Relaxed point defects in RbAgCO3 (Ibca)

Each is one defect in a periodic cell, named by the atoms that it adds and removes. Nearby atoms may have rearranged, and its site needn't be the most stable one. Unless it was free, the lattice is the bulk crystal's, which may come from another functional.

One O vacancy (Ag16C16O47Rb16, charge +2), relaxed in r2SCAN:
95
Lattice="-2.957 -3.021 10.5188 -11.8282 0 0 -5.9141 -12.0841 0" pbc="T T T"
Ag -13.28 -9.919 0.032
Ag -4.456 -5.174 0.029
Ag -10.37 -2.232 0.007
Ag -4.408 -2.161 0.031
Ag -7.405 -0.854 0.022
Ag -10.586 -11.317 0.089
Ag -10.281 -8.319 0.068
Ag -7.468 -6.785 0.07
Ag -7.173 -3.792 0.079
O -15.56 -11.437 1.95
O -8.228 -9.796 1.885
O -5.134 -8.316 1.926
O -12.611 -6.788 1.949
O -9.521 -5.31 1.909
O -9.812 -11.424 2.024
O -13.967 -9.802 1.977
O -10.993 -8.396 2.016
O -6.759 -6.716 2.022
O -3.771 -5.3 1.971
O -7.936 -3.677 2.016
O -2.163 -3.676 1.972
O -11.026 -2.337 1.964
O -5.113 -2.316 1.978
O -6.71 -0.682 1.971
O -0.799 -0.71 1.951
C -14.791 -10.598 2.582
C -8.972 -10.595 2.58
C -11.829 -7.593 2.606
C -5.924 -7.527 2.595
C -8.765 -4.51 2.592
C -2.951 -4.507 2.593
C -11.821 -1.516 2.578
C -5.91 -1.496 2.598
Rb -5.962 -10.556 3.545
Rb -14.785 -7.54 3.709
Rb -11.783 -4.574 3.72
Rb -11.879 -10.581 3.821
Rb -8.888 -7.536 3.782
Rb -5.863 -4.5 3.822
Rb -8.856 -1.526 3.777
Rb -2.96 -1.521 3.783
O -14.86 -10.564 3.861
O -8.877 -10.588 3.86
O -11.887 -7.608 3.882
O -5.869 -7.545 3.874
O -8.83 -4.519 3.87
O -2.913 -4.536 3.87
O -11.815 -1.491 3.857
O -5.91 -1.49 3.875
Rb -17.68 -13.847 6.61
Rb -14.673 -10.604 6.636
Rb -8.998 -10.535 6.642
Rb -5.965 -7.302 6.626
Rb -11.837 -13.584 6.687
O -14.813 -13.516 6.665
O -8.869 -13.543 6.676
O -11.834 -10.576 6.706
O -14.79 -7.609 6.689
Rb -11.827 -7.564 6.695
O -8.838 -7.626 6.661
O -11.824 -4.648 6.673
Rb -14.77 -4.541 6.709
O -5.894 -4.418 6.683
Rb -8.861 -4.529 6.75
C -8.732 -13.553 7.938
C -14.846 -13.523 7.943
C -8.808 -7.619 7.94
C -11.831 -10.577 7.983
C -14.921 -7.598 7.952
C -11.837 -4.638 7.951
C -5.884 -4.419 7.961
O -18.502 -11.466 8.426
C -17.745 -10.576 8.435
O -16.989 -9.687 8.403
O -19.754 -14.395 8.497
O -15.678 -12.713 8.548
O -7.979 -8.429 8.548
O -15.718 -6.75 8.515
O -14.066 -14.335 8.585
O -9.404 -12.661 8.646
O -12.564 -11.453 8.607
O -11.094 -9.705 8.606
O -9.589 -6.807 8.58
O -12.652 -5.447 8.572
O -6.671 -5.238 8.588
O -11.05 -3.815 8.575
O -5.072 -3.601 8.573
O -14.254 -8.496 8.659
Ag -11.002 -13.124 10.256
Ag -12.684 -8.04 10.291
Ag -19.018 -14.428 10.458
Ag -8.522 -11.915 10.495
Ag -15.163 -9.243 10.509
Ag -16.442 -6.725 10.483
Ag -4.395 -3.817 10.517

One O vacancy (Ag16C16O47Rb16, charge +1, atomic moments summing to 0.7 μB), loosely relaxed in r2SCAN:
95
Lattice="-2.957 -3.021 10.5188 -11.8282 0 0 -5.9141 -12.0841 0" pbc="T T T"
Ag -13.263 -9.927 0.011
Ag -5.522 -8.979 0.015
Ag -10.325 -8.316 0.04
Ag -12.196 -6.16 0.001
Ag -4.454 -5.159 0.014
Ag -4.403 -2.137 0.033
Ag -7.362 -0.864 0.023
Ag -10.52 -11.286 0.131
Ag -7.556 -7.027 0.07
Ag -7.158 -3.817 0.083
O -15.558 -11.459 1.931
O -13.988 -9.801 1.946
O -12.638 -6.737 1.949
O -9.553 -5.29 1.897
O -11.019 -2.355 1.946
O -11.057 -8.379 2.015
O -5.123 -8.363 1.975
O -6.718 -6.735 2.01
O -3.764 -5.302 1.954
O -7.93 -3.696 2.013
O -2.158 -3.677 1.966
O -5.093 -2.311 1.989
O -6.7 -0.69 1.989
O -0.781 -0.715 1.953
O -9.794 -11.424 2.125
O -8.205 -9.791 2.14
C -14.803 -10.604 2.554
C -11.869 -7.56 2.605
C -5.918 -7.554 2.613
C -8.781 -4.512 2.582
C -2.943 -4.514 2.579
C -11.804 -1.527 2.565
C -5.896 -1.501 2.617
C -8.971 -10.621 2.75
Rb -5.963 -10.591 3.601
Rb -14.804 -7.544 3.705
Rb -11.788 -4.558 3.721
O -14.873 -10.563 3.833
Rb -11.901 -10.566 3.81
Rb -8.909 -7.535 3.772
Rb -5.86 -4.517 3.809
O -11.782 -1.51 3.846
Rb -8.836 -1.531 3.775
Rb -2.944 -1.543 3.801
O -11.928 -7.563 3.884
O -5.885 -7.563 3.898
O -2.903 -4.556 3.856
O -8.848 -4.519 3.863
O -5.903 -1.507 3.894
O -8.933 -10.689 4.038
Rb -17.619 -13.86 6.589
O -8.786 -13.642 6.636
Rb -14.771 -10.585 6.583
O -11.884 -10.488 6.634
Rb -5.989 -7.308 6.621
O -14.76 -13.515 6.663
O -14.82 -7.592 6.668
O -8.854 -7.591 6.654
Rb -11.845 -7.532 6.658
Rb -14.765 -4.551 6.695
O -11.804 -4.643 6.664
Rb -8.848 -4.508 6.737
O -5.92 -4.438 6.659
Rb -11.766 -13.532 6.801
Rb -9.052 -10.526 6.759
C -8.592 -13.6 7.898
C -14.826 -13.528 7.943
C -12.002 -10.463 7.911
C -14.954 -7.578 7.935
C -8.821 -7.59 7.933
C -11.813 -4.649 7.945
C -5.888 -4.443 7.939
O -19.651 -14.493 8.45
O -18.416 -11.477 8.381
C -17.704 -10.555 8.417
O -16.994 -9.627 8.408
O -15.674 -12.713 8.525
O -12.837 -11.268 8.474
O -7.985 -8.399 8.535
O -15.742 -6.714 8.49
O -5.044 -3.662 8.538
O -14.084 -14.351 8.606
O -9.147 -12.65 8.589
O -11.27 -9.616 8.588
O -14.306 -8.478 8.642
O -9.604 -6.789 8.579
O -12.629 -5.463 8.555
O -6.698 -5.241 8.575
O -11.014 -3.842 8.573
Ag -12.578 -8.143 10.231
Ag -18.97 -14.484 10.425
Ag -11.029 -12.995 10.381
Ag -16.449 -6.668 10.469
Ag -13.314 -5.311 10.509
Ag -4.413 -3.727 10.515

One Rb vacancy (Ag16C16O48Rb15, charge -1), relaxed in r2SCAN:
95
Lattice="-2.957 -3.021 10.5188 -11.8282 0 0 -5.9141 -12.0841 0" pbc="T T T"
Ag -16.292 -11.247 0.031
Ag -7.349 -9.898 0.039
Ag -4.444 -8.229 0.038
Ag -13.301 -6.871 0.04
Ag -10.351 -5.207 0.003
Ag -4.433 -5.215 0.004
Ag -7.392 -3.855 0.003
O -9.634 -11.414 1.942
O -14.021 -9.729 1.94
O -6.753 -6.718 1.943
O -10.993 -2.334 1.939
O -15.551 -11.417 1.958
O -8.108 -9.722 1.959
O -11.017 -8.352 1.961
O -5.095 -8.284 1.989
O -12.627 -6.738 1.999
O -9.673 -5.34 1.967
O -3.769 -5.329 1.974
O -8.072 -3.715 1.966
O -2.147 -3.729 1.969
O -5.105 -2.314 1.966
O -0.837 -0.782 1.954
O -6.722 -0.706 1.954
C -14.777 -10.59 2.581
C -8.878 -10.554 2.583
C -11.815 -7.554 2.604
C -5.906 -7.477 2.592
C -8.872 -4.528 2.59
C -2.957 -4.528 2.596
C -11.851 -1.574 2.573
C -5.916 -1.507 2.584
Rb -11.829 -10.575 3.75
Rb -14.818 -7.603 3.79
Rb -8.812 -7.587 3.787
Rb -11.826 -4.553 3.785
Rb -5.915 -4.495 3.785
O -11.88 -1.647 3.845
Rb -8.929 -1.47 3.783
Rb -2.926 -1.457 3.794
O -14.708 -10.614 3.852
O -8.946 -10.531 3.854
O -11.803 -7.568 3.883
O -5.88 -7.386 3.864
O -8.871 -4.528 3.869
O -2.956 -4.526 3.876
O -5.92 -1.503 3.864
O -14.783 -13.607 6.644
O -11.832 -10.581 6.622
O -14.771 -7.549 6.646
O -8.869 -7.544 6.649
O -11.822 -4.521 6.627
O -5.916 -4.543 6.637
Rb -11.826 -13.59 6.728
O -8.88 -13.6 6.663
Rb -17.752 -13.532 6.668
O -17.741 -10.572 6.708
Rb -14.843 -10.575 6.673
Rb -8.814 -10.579 6.677
Rb -11.822 -7.56 6.726
Rb -5.906 -7.615 6.669
Rb -14.783 -4.528 6.722
Rb -8.866 -4.533 6.717
C -14.786 -13.602 7.924
C -8.871 -13.598 7.944
C -11.833 -10.578 7.902
C -14.781 -7.552 7.926
C -8.866 -7.548 7.929
C -11.82 -4.518 7.907
C -5.913 -4.547 7.917
C -17.741 -10.575 7.978
O -15.593 -12.796 8.544
O -12.652 -11.369 8.529
O -11.014 -9.781 8.523
O -8.06 -8.354 8.55
O -15.596 -6.752 8.545
O -6.717 -5.355 8.542
O -12.626 -5.326 8.531
O -11.012 -3.715 8.529
O -5.108 -3.738 8.54
O -19.886 -14.399 8.564
O -13.978 -14.406 8.551
O -9.678 -12.796 8.571
O -18.54 -11.391 8.607
O -16.936 -9.761 8.607
O -13.974 -8.357 8.552
O -9.674 -6.743 8.554
Ag -13.283 -14.278 10.512
Ag -16.293 -12.906 10.505
Ag -13.299 -11.252 10.51
Ag -10.354 -9.909 10.497
Ag -16.269 -6.876 10.517
Ag -13.293 -5.197 10.5
Ag -7.382 -5.213 10.516
Ag -4.438 -3.864 10.51
Ag -10.36 -3.842 10.508

One Ag vacancy (Ag15C16O48Rb16, charge -1), loosely relaxed in r2SCAN:
95
Lattice="-2.957 -3.021 10.5188 -11.8282 0 0 -5.9141 -12.0841 0" pbc="T T T"
Ag -10.353 -11.267 0.001
Ag -13.2 -9.844 0.049
Ag -10.357 -5.198 0.002
Ag -4.431 -5.213 0
Ag -13.303 -3.834 0.009
Ag -7.403 -3.83 -0.001
Ag -10.365 -2.165 0.014
Ag -4.438 -2.204 0.004
Ag -7.469 -0.788 0.078
O -15.27 -11.425 1.795
O -8.062 -9.762 1.939
O -5.104 -8.324 1.936
O -0.81 -0.743 1.947
O -9.662 -11.386 1.976
O -13.804 -9.712 2.013
O -10.97 -8.323 1.98
O -12.596 -6.721 1.961
O -6.725 -6.72 1.96
O -9.67 -5.334 1.97
O -3.754 -5.332 1.97
O -8.056 -3.722 1.974
O -2.134 -3.727 1.982
O -11.031 -2.356 1.978
O -5.051 -2.347 1.988
O -6.63 -0.704 1.993
C -14.641 -10.607 2.524
C -8.843 -10.577 2.581
C -11.792 -7.524 2.592
C -5.911 -7.532 2.57
C -8.865 -4.529 2.594
C -2.946 -4.53 2.599
C -11.835 -1.534 2.588
C -5.852 -1.532 2.612
Rb -5.798 -10.605 3.637
O -14.752 -10.574 3.82
Rb -11.781 -10.572 3.808
Rb -14.767 -7.579 3.767
Rb -8.845 -7.559 3.79
Rb -11.822 -4.525 3.817
Rb -5.907 -4.535 3.791
Rb -8.86 -1.47 3.759
Rb -2.927 -1.506 3.831
O -8.808 -10.579 3.861
O -11.799 -7.521 3.874
O -5.908 -7.548 3.851
O -8.864 -4.53 3.875
O -2.951 -4.536 3.88
O -11.831 -1.511 3.871
O -5.862 -1.549 3.893
O -14.848 -13.607 6.649
O -17.73 -10.564 6.624
O -11.845 -10.558 6.635
O -14.799 -7.554 6.644
O -8.882 -7.56 6.644
O -5.982 -4.573 6.627
Rb -11.875 -13.604 6.709
O -8.9 -13.6 6.688
Rb -14.796 -10.581 6.675
Rb -8.872 -10.603 6.732
Rb -5.927 -7.563 6.701
Rb -11.843 -7.55 6.723
O -11.848 -4.529 6.676
Rb -8.92 -4.528 6.731
Rb -14.816 -4.5 6.771
Rb -17.853 -13.618 6.858
C -14.814 -13.598 7.929
C -11.858 -10.557 7.915
C -17.726 -10.55 7.905
C -14.804 -7.558 7.925
C -8.881 -7.558 7.925
C -5.986 -4.561 7.909
C -9.009 -13.631 7.984
C -11.845 -4.549 7.96
O -14.001 -14.408 8.541
O -9.848 -12.735 8.492
O -12.683 -11.351 8.528
O -18.536 -11.342 8.54
O -11.056 -9.752 8.546
O -16.912 -9.742 8.521
O -13.998 -8.364 8.55
O -8.071 -8.359 8.549
O -15.618 -6.756 8.545
O -9.693 -6.755 8.545
O -6.785 -5.377 8.533
O -5.204 -3.739 8.53
O -15.591 -12.777 8.568
O -12.644 -5.373 8.569
O -11.042 -3.756 8.594
O -8.379 -14.446 8.715
Ag -10.456 -12.874 10.464
Ag -7.378 -11.267 10.498
Ag -13.311 -11.248 10.513
Ag -16.245 -9.884 10.505
Ag -10.355 -9.888 10.507
Ag -4.383 -3.821 10.461

One interstitial O atom (Ag16C16O49Rb16, charge -2), loosely relaxed in r2SCAN:
97
Lattice="-2.957 -3.021 10.5188 -11.8282 0 0 -5.9141 -12.0841 0" pbc="T T T"
Ag -10.404 -11.367 0.041
Ag -7.392 -9.863 0.029
Ag -10.368 -8.289 0.008
Ag -4.403 -8.258 0.041
Ag -13.342 -6.851 0.036
Ag -10.359 -5.23 0.034
Ag -13.263 -3.835 0.048
Ag -1.528 -0.808 0.036
Ag -16.278 -11.247 0.052
Ag -13.312 -9.885 0.057
Ag -10.35 -2.198 0.062
Ag -7.373 -0.771 0.067
O -5.95 -4.492 0.64
O -15.602 -11.376 2.017
O -9.721 -11.406 2.006
O -13.974 -9.776 2.026
O -8.066 -9.834 1.988
O -4.933 -8.5 2.036
O -11.02 -8.415 1.978
O -6.71 -7.096 1.951
O -12.567 -6.743 1.988
O -3.389 -5.534 1.98
O -9.771 -5.339 2.02
O -13.891 -3.699 2.036
O -8.482 -3.481 1.985
O -11.12 -2.306 2.016
O -5.107 -2.039 2.043
O -0.887 -0.68 2.019
O -12.756 -12.659 2.073
C -14.794 -10.572 2.641
C -8.887 -10.621 2.613
C -5.838 -7.734 2.615
C -11.788 -7.572 2.604
C -2.808 -4.6 2.628
C -9.034 -4.435 2.622
C -11.919 -1.5 2.637
C -5.969 -1.354 2.678
Rb -5.932 -4.551 3.371
Rb -8.809 -7.545 3.648
Rb -5.937 -10.608 3.828
Rb -3.034 -1.551 3.829
O -14.804 -10.57 3.921
O -8.875 -10.618 3.895
Rb -11.829 -10.535 3.85
O -5.811 -7.684 3.906
Rb -14.73 -7.573 3.857
O -11.776 -7.568 3.885
Rb -11.824 -4.548 3.868
O -8.9 -4.535 3.901
O -2.929 -4.526 3.911
O -11.919 -1.502 3.921
Rb -8.932 -1.474 3.865
O -6.012 -1.378 3.97
O -8.851 -7.587 6.386
O -5.869 -4.484 6.648
O -14.82 -13.576 6.687
O -8.866 -13.61 6.681
O -17.73 -10.605 6.652
O -11.873 -10.638 6.653
Rb -8.906 -10.584 6.726
Rb -11.808 -7.592 6.737
O -14.75 -7.543 6.68
Rb -5.867 -7.496 6.686
Rb -14.795 -4.54 6.745
O -11.83 -4.502 6.689
Rb -8.806 -4.516 6.694
Rb -17.756 -13.595 6.762
Rb -11.846 -13.618 6.759
Rb -14.784 -10.568 6.755
C -8.824 -7.554 7.685
C -17.752 -10.583 7.931
C -11.86 -10.609 7.942
C -5.888 -4.521 7.935
C -14.818 -13.593 7.968
C -8.867 -13.597 7.962
C -14.758 -7.553 7.961
C -11.798 -4.514 7.968
O -8.027 -8.378 8.288
O -9.592 -6.707 8.283
O -6.672 -5.331 8.546
O -19.885 -14.402 8.588
O -14.025 -14.414 8.58
O -15.621 -12.784 8.594
O -9.665 -12.783 8.579
O -18.569 -11.376 8.556
O -12.68 -11.422 8.561
O -16.945 -9.772 8.55
O -11.075 -9.808 8.554
O -13.963 -8.373 8.579
O -15.558 -6.745 8.587
O -12.586 -5.342 8.596
O -10.993 -3.707 8.585
O -5.076 -3.707 8.569
Ag -9.897 -9.312 10.345
Ag -10.757 -6.624 10.335
Ag -7.024 -8.392 10.362
Ag -7.862 -5.653 10.384

One interstitial O atom (Ag16C16O49Rb16, charge -1, atomic moments summing to 0.9 μB), loosely relaxed in r2SCAN:
97
Lattice="-2.957 -3.021 10.5188 -11.8282 0 0 -5.9141 -12.0841 0" pbc="T T T"
Ag -16.282 -11.259 0.033
Ag -10.364 -11.319 0.026
Ag -13.303 -9.881 0.035
Ag -7.395 -9.818 0.026
Ag -10.295 -8.252 0.027
Ag -4.429 -8.269 0.038
Ag -13.313 -6.861 0.024
Ag -10.384 -5.239 0.009
Ag -13.253 -3.824 0.024
Ag -10.36 -2.193 0.032
Ag -7.391 -0.777 0.033
Ag -1.556 -0.815 0.036
O -5.965 -4.603 0.657
O -3.466 -5.506 1.913
O -8.375 -3.524 1.897
O -15.59 -11.386 1.995
O -9.697 -11.389 1.998
O -13.979 -9.77 2
O -8.064 -9.798 1.998
O -5.012 -8.482 2.026
O -11.013 -8.391 1.979
O -6.737 -7.005 2.047
O -12.579 -6.738 1.979
O -9.726 -5.354 1.975
O -2.097 -3.692 1.994
O -11.09 -2.319 1.992
O -5.094 -2.135 2.036
O -0.855 -0.693 2.001
O -6.787 -0.615 2.024
C -14.787 -10.577 2.619
C -8.878 -10.595 2.618
C -11.794 -7.56 2.602
C -2.846 -4.589 2.575
C -8.984 -4.451 2.556
C -11.887 -1.514 2.619
C -5.869 -7.717 2.658
C -5.947 -1.396 2.65
Rb -5.922 -4.563 3.498
Rb -5.928 -10.628 3.832
Rb -11.823 -10.54 3.831
Rb -14.752 -7.575 3.82
Rb -8.844 -7.552 3.759
Rb -11.825 -4.54 3.83
O -8.884 -4.492 3.834
Rb -8.907 -1.485 3.829
Rb -3.004 -1.529 3.819
O -14.789 -10.578 3.899
O -8.876 -10.599 3.899
O -5.825 -7.711 3.944
O -11.792 -7.556 3.883
O -2.943 -4.553 3.854
O -11.885 -1.522 3.902
O -5.981 -1.406 3.936
O -8.87 -7.541 6.526
O -14.808 -13.584 6.676
O -8.873 -13.605 6.676
O -17.731 -10.605 6.667
O -11.831 -10.586 6.659
Rb -8.879 -10.567 6.734
Rb -11.819 -7.56 6.719
O -14.771 -7.544 6.654
Rb -5.898 -7.537 6.71
Rb -14.812 -4.526 6.728
O -11.843 -4.51 6.666
Rb -8.856 -4.522 6.691
O -5.921 -4.523 6.65
Rb -17.759 -13.597 6.755
Rb -11.837 -13.602 6.758
Rb -14.776 -10.578 6.756
C -8.862 -7.535 7.816
C -17.749 -10.583 7.945
C -11.814 -10.565 7.944
C -14.774 -7.55 7.933
C -11.822 -4.522 7.945
C -5.938 -4.541 7.933
C -14.805 -13.593 7.957
C -8.874 -13.595 7.956
O -8.041 -8.34 8.414
O -9.677 -6.721 8.414
O -6.737 -5.358 8.543
O -19.903 -14.409 8.582
O -14.009 -14.411 8.573
O -15.604 -12.78 8.583
O -9.668 -12.776 8.574
O -18.559 -11.38 8.574
O -12.608 -11.386 8.574
O -16.953 -9.761 8.565
O -11.028 -9.742 8.552
O -13.981 -8.372 8.552
O -15.569 -6.736 8.56
O -12.615 -5.342 8.573
O -11.013 -3.719 8.567
O -5.138 -3.73 8.57
Ag -7.082 -8.334 10.386
Ag -10.647 -6.713 10.376
Ag -10.092 -9.651 10.486
Ag -7.591 -5.391 10.498

One interstitial Rb atom (Ag16C16O48Rb17, charge +1), relaxed in r2SCAN:
97
Lattice="-2.957 -3.021 10.5188 -11.8282 0 0 -5.9141 -12.0841 0" pbc="T T T"
Ag -10.384 -11.192 0.031
Ag -7.377 -9.952 0.04
Ag -10.332 -8.321 0.023
Ag -4.444 -8.282 0.004
Ag -7.391 -0.784 0.015
Ag -1.494 -0.744 0.035
Ag -7.642 -7.113 0.067
Ag -10.53 -5.342 0.066
Ag -13.116 -3.721 0.06
Ag -4.199 -1.942 0.086
Rb -5.918 -4.533 0.73
O -3.546 -5.351 1.806
O -8.274 -3.716 1.823
O -13.978 -9.769 1.947
O -12.509 -6.785 1.946
O -15.597 -11.38 1.954
O -9.702 -11.361 1.994
O -8.057 -9.778 1.999
O -10.923 -8.417 2.019
O -5.108 -8.374 1.973
O -6.795 -6.842 1.975
O -9.785 -5.403 2.013
O -13.867 -3.661 2.002
O -11.144 -2.282 1.953
O -5.053 -2.228 1.987
O -6.73 -0.686 1.984
O -0.899 -0.645 2.026
C -8.957 -4.546 2.547
C -2.867 -4.52 2.531
C -14.788 -10.572 2.574
C -8.882 -10.569 2.621
C -11.737 -7.59 2.61
C -5.926 -7.585 2.601
C -11.915 -1.476 2.617
C -5.916 -1.477 2.614
Rb -14.739 -7.54 3.744
Rb -11.841 -10.579 3.821
Rb -5.915 -10.57 3.805
Rb -11.823 -4.531 3.829
O -8.827 -4.543 3.822
O -3.001 -4.526 3.805
Rb -8.919 -1.529 3.761
O -14.788 -10.568 3.85
O -8.884 -10.57 3.899
O -11.782 -7.576 3.887
Rb -8.85 -7.562 3.888
O -5.876 -7.528 3.876
O -11.875 -1.492 3.893
O -5.962 -1.529 3.888
Rb -2.986 -1.491 3.859
Rb -5.921 -4.521 3.989
O -17.741 -10.61 6.638
O -11.835 -4.495 6.645
Rb -17.751 -13.593 6.715
O -14.794 -13.621 6.659
O -8.888 -13.595 6.677
Rb -14.792 -10.589 6.664
O -11.878 -10.582 6.667
Rb -11.799 -7.587 6.711
O -14.776 -7.548 6.658
O -8.857 -7.543 6.726
Rb -5.926 -7.545 6.715
Rb -14.77 -4.522 6.668
O -5.868 -4.535 6.691
Rb -11.841 -13.581 6.755
Rb -8.91 -10.544 6.789
Rb -8.849 -4.566 6.783
C -14.803 -13.603 7.936
C -17.737 -10.608 7.908
C -11.909 -10.597 7.944
C -14.779 -7.551 7.933
C -11.836 -4.504 7.916
C -8.872 -13.603 7.954
C -8.866 -7.55 8.015
C -5.837 -4.514 7.97
O -15.622 -12.79 8.542
O -12.723 -11.421 8.54
O -16.906 -9.79 8.523
O -12.667 -5.323 8.528
O -19.877 -14.411 8.559
O -14 -14.398 8.581
O -9.67 -12.802 8.595
O -18.542 -11.385 8.557
O -11.127 -9.796 8.602
O -14.005 -8.388 8.563
O -15.559 -6.715 8.559
O -9.661 -6.736 8.649
O -6.618 -5.315 8.626
O -11.029 -3.729 8.564
O -5.023 -3.687 8.556
O -8.082 -8.37 8.653
Ag -6.318 -8.556 10.108
Ag -11.416 -6.552 10.121
Ag -15.917 -10.079 10.428
Ag -13.65 -5.035 10.436
Ag -19.215 -14.25 10.515
Ag -16.28 -12.944 10.503

One interstitial Ag atom (Ag17C16O48Rb16, charge +1), loosely relaxed in r2SCAN:
97
Lattice="-2.957 -3.021 10.5188 -11.8282 0 0 -5.9141 -12.0841 0" pbc="T T T"
Ag -10.362 -11.27 0.015
Ag -16.272 -11.246 0.017
Ag -13.309 -9.903 0.007
Ag -7.398 -9.88 0.009
Ag -10.331 -8.276 0.009
Ag -10.465 -5.28 0.039
Ag -7.362 -0.819 0.016
Ag -13.176 -3.79 0.059
Ag -4.391 -2.196 0.063
Ag -1.492 -0.786 0.072
Ag -5.902 -4.545 0.91
O -3.716 -5.315 1.88
O -8.116 -3.738 1.876
O -15.595 -11.381 1.972
O -9.666 -11.404 1.968
O -13.981 -9.767 1.965
O -8.082 -9.759 1.965
O -11 -8.392 1.973
O -5.128 -8.313 1.951
O -12.578 -6.749 1.954
O -6.696 -6.652 1.952
O -9.725 -5.35 1.986
O -2.108 -3.703 2
O -5.145 -2.42 2.009
O -11.079 -2.318 1.993
O -6.701 -0.749 1.986
O -0.826 -0.673 2.032
C -14.788 -10.572 2.593
C -8.874 -10.58 2.591
C -11.797 -7.572 2.59
C -5.9 -7.49 2.58
C -8.888 -4.538 2.561
C -2.945 -4.519 2.571
C -5.938 -1.571 2.627
C -11.858 -1.501 2.64
Rb -11.829 -10.598 3.794
Rb -5.917 -10.542 3.795
Rb -8.869 -7.557 3.79
Rb -14.763 -7.546 3.773
Rb -11.83 -4.542 3.833
O -8.82 -4.529 3.837
O -3.016 -4.532 3.846
Rb -8.898 -1.513 3.799
Rb -2.966 -1.507 3.833
O -14.787 -10.568 3.871
O -8.874 -10.577 3.869
O -11.814 -7.572 3.868
O -5.908 -7.486 3.853
O -5.934 -1.564 3.9
O -11.838 -1.512 3.917
Rb -5.922 -4.531 4.07
O -11.848 -10.582 6.65
O -8.857 -7.549 6.631
O -14.789 -13.602 6.668
O -8.882 -13.607 6.674
O -17.725 -10.571 6.655
Rb -14.791 -10.583 6.719
Rb -8.892 -10.574 6.723
Rb -11.827 -7.577 6.683
O -14.79 -7.545 6.662
Rb -5.918 -7.535 6.702
Rb -14.78 -4.525 6.745
O -11.851 -4.533 6.685
Rb -8.862 -4.535 6.738
O -5.901 -4.535 6.731
Rb -17.747 -13.598 6.751
Rb -11.833 -13.596 6.778
C -14.796 -13.6 7.946
C -17.758 -10.566 7.926
C -11.852 -10.573 7.928
C -14.786 -7.552 7.939
C -8.876 -7.555 7.916
C -8.872 -13.595 7.952
C -11.816 -4.542 7.958
C -5.898 -4.54 8.008
O -18.549 -11.381 8.548
O -11.061 -9.749 8.549
O -8.114 -8.394 8.55
O -9.662 -6.718 8.526
O -19.898 -14.408 8.577
O -14.005 -14.419 8.577
O -15.594 -12.78 8.566
O -9.66 -12.77 8.576
O -12.647 -11.389 8.556
O -16.987 -9.717 8.568
O -13.998 -8.383 8.558
O -15.571 -6.73 8.574
O -12.587 -5.389 8.599
O -6.689 -5.367 8.623
O -11.019 -3.729 8.577
O -5.107 -3.72 8.628
Ag -6.665 -8.379 10.163
Ag -11.045 -6.728 10.177
Ag -7.425 -11.265 10.501
Ag -16.102 -9.949 10.474
Ag -10.414 -9.892 10.517
Ag -13.458 -5.161 10.514

O in place of one Rb atom (Ag16C16O49Rb15, charge -1), loosely relaxed in r2SCAN:
96
Lattice="-2.957 -3.021 10.5188 -11.8282 0 0 -5.9141 -12.0841 0" pbc="T T T"
Ag -16.265 -11.267 0.014
Ag -7.24 -9.866 0.027
Ag -10.334 -8.234 0.022
Ag -4.435 -8.241 0.047
Ag -10.347 -5.206 0.002
Ag -10.354 -11.262 0.087
Ag -13.306 -6.876 0.059
O -8.252 -9.596 1.822
O -6.728 -6.685 1.932
O -10.955 -2.363 1.932
O -0.822 -0.842 1.939
O -9.533 -11.485 2.007
O -15.568 -11.435 1.958
O -14.043 -9.74 1.95
O -11.061 -8.361 1.978
O -5.126 -8.306 1.99
O -12.667 -6.747 2.029
O -3.786 -5.383 1.962
O -9.666 -5.295 1.962
O -2.145 -3.804 1.968
O -8.059 -3.677 1.953
O -5.124 -2.337 1.954
O -6.708 -0.698 1.956
C -8.712 -10.596 2.512
C -14.798 -10.606 2.585
C -11.855 -7.567 2.627
C -5.915 -7.475 2.589
C -2.958 -4.605 2.59
C -8.867 -4.477 2.58
C -11.826 -1.617 2.565
C -5.917 -1.518 2.581
O -7.893 -11.04 3.593
Rb -11.859 -10.591 3.742
Rb -14.849 -7.643 3.81
Rb -8.833 -7.457 3.757
Rb -11.823 -4.574 3.794
Rb -5.913 -4.504 3.788
O -11.86 -1.695 3.837
Rb -2.922 -1.608 3.786
Rb -8.928 -1.461 3.805
O -14.729 -10.636 3.856
O -11.839 -7.585 3.907
O -5.904 -7.389 3.86
O -2.95 -4.618 3.87
O -8.87 -4.468 3.86
O -5.917 -1.518 3.861
O -9.119 -10.216 3.959
O -8.844 -13.641 6.638
Rb -17.72 -13.526 6.636
O -11.825 -10.598 6.634
O -14.769 -7.567 6.647
O -8.859 -7.526 6.635
O -11.8 -4.518 6.62
O -5.901 -4.541 6.636
O -14.74 -13.612 6.686
O -17.721 -10.574 6.723
Rb -14.825 -10.586 6.684
Rb -8.786 -10.593 6.732
Rb -11.812 -7.569 6.73
Rb -5.901 -7.623 6.664
Rb -14.762 -4.557 6.715
Rb -8.847 -4.513 6.722
Rb -11.803 -13.594 6.754
C -8.816 -13.624 7.919
C -11.82 -10.584 7.915
C -14.777 -7.566 7.927
C -8.857 -7.533 7.913
C -11.8 -4.515 7.899
C -5.895 -4.547 7.916
C -14.768 -13.6 7.967
C -17.716 -10.578 7.993
O -19.832 -14.426 8.538
O -9.599 -12.803 8.549
O -11.001 -9.776 8.524
O -8.055 -8.346 8.534
O -15.587 -6.761 8.546
O -9.661 -6.726 8.542
O -6.698 -5.354 8.542
O -12.602 -5.327 8.523
O -10.998 -3.709 8.526
O -5.085 -3.742 8.537
O -13.974 -14.397 8.619
O -15.589 -12.79 8.562
O -18.51 -11.4 8.623
O -12.627 -11.374 8.556
O -16.918 -9.758 8.62
O -13.969 -8.37 8.553
Ag -16.304 -12.901 10.517
Ag -10.342 -9.88 10.492
Ag -7.4 -8.254 10.51
Ag -16.27 -6.9 10.516
Ag -10.335 -6.854 10.509
Ag -13.264 -5.211 10.496
Ag -7.38 -5.223 10.513
Ag -4.413 -3.881 10.501
Ag -10.356 -3.83 10.509
